Relaxed surfaces of NaWO2F5 (Fmm2)

Miller indices refer to the conventional cell with roughly a = 8.2 Å, b = 8.3 Å, c = 8.4 Å. A slab's termination, or an adsorbate's site, needn't be the most stable one. Unless it was free, the lattice is the bulk crystal's, which may come from another functional.

A (010) slab (15 F, 3 Na, 6 O and 3 W atoms), relaxed in r2SCAN+rVV10+U with the first 9 atoms held:
27
Lattice="5.9145 0 0 -0.2008 5.9111 0 0 0 26.86" pbc="T T F"
F 2.621 3.184 11.549
O 4.122 1.733 12.704
F 1.471 1.695 13.43
W 2.865 2.948 13.43
F 1.48 4.286 13.43
F 4.069 4.384 13.43
Na -0.173 5.884 13.43
O 4.122 1.733 14.156
F 2.621 3.184 15.311
F 5.265 0.627 7.593
O 0.848 4.897 8.047
W 5.912 0.002 9.245
F 1.234 1.419 9.302
F 4.338 4.63 9.302
Na 2.97 2.846 9.412
O 1.164 4.592 9.434
F 4.579 1.291 9.795
F -0.08 5.794 11.158
F -0.08 5.794 15.702
F 4.579 1.291 17.065
Na 2.97 2.846 17.448
O 1.164 4.592 17.426
W 5.912 0.002 17.615
F 1.234 1.419 17.558
F 4.338 4.63 17.558
O 0.848 4.897 18.813
F 5.265 0.627 19.267

A (001) slab (15 F, 3 Na, 6 O and 3 W atoms), relaxed in r2SCAN+rVV10+U with the first 9 atoms held:
27
Lattice="5.8333 0 0 -0.0402 5.8332 0 0 0 26.9994" pbc="T T F"
F 2.897 2.917 11.663
F 4.231 1.591 13.248
F 1.562 4.242 13.248
F 1.579 1.59 13.456
F 4.214 4.243 13.456
Na 0 0 13.616
W 2.897 2.917 13.589
O 3.412 2.405 15.337
O 2.381 3.428 15.337
F 0 0 7.448
F 4.487 1.337 8.977
F 1.306 4.496 8.977
F 1.324 1.333 9.246
F 4.469 4.5 9.246
W 0 0 9.313
Na 2.897 2.917 9.38
O 5.319 0.511 11.078
O 0.474 5.322 11.078
F 0 0 16.06
F 4.493 1.331 17.646
Na 2.897 2.917 17.632
F 1.3 4.502 17.646
F 1.322 1.331 17.856
F 4.471 4.502 17.856
W 0 0 17.989
O 5.322 0.508 19.734
O 0.471 5.325 19.734

A (100) slab (15 F, 3 Na, 6 O and 3 W atoms), relaxed in r2SCAN+rVV10+U with the first 9 atoms held:
27
Lattice="5.9343 0 0 -0.1607 5.9321 0 0 0 26.7802" pbc="T T F"
F 2.8 3.05 11.521
O 3.641 1.218 13.39
F 1.339 1.847 13.39
O 4.654 2.259 13.39
W 2.895 2.958 13.39
F 1.515 4.301 13.39
F 3.963 4.543 13.39
Na -0.133 5.905 13.39
F 2.8 3.05 15.26
F 0.019 5.757 7.51
F 4.575 1.323 9.057
F 1.096 1.571 9.213
F 4.233 4.794 9.213
Na 2.928 2.926 9.309
W -0.149 5.921 9.34
O 0.566 4.212 9.754
O 1.579 5.252 9.754
F 5.594 0.331 11.16
F 5.594 0.331 15.62
O 0.566 4.212 17.026
O 1.579 5.252 17.026
W -0.149 5.921 17.44
Na 2.928 2.926 17.471
F 1.096 1.571 17.567
F 4.233 4.794 17.567
F 4.575 1.323 17.723
F 0.019 5.757 19.27
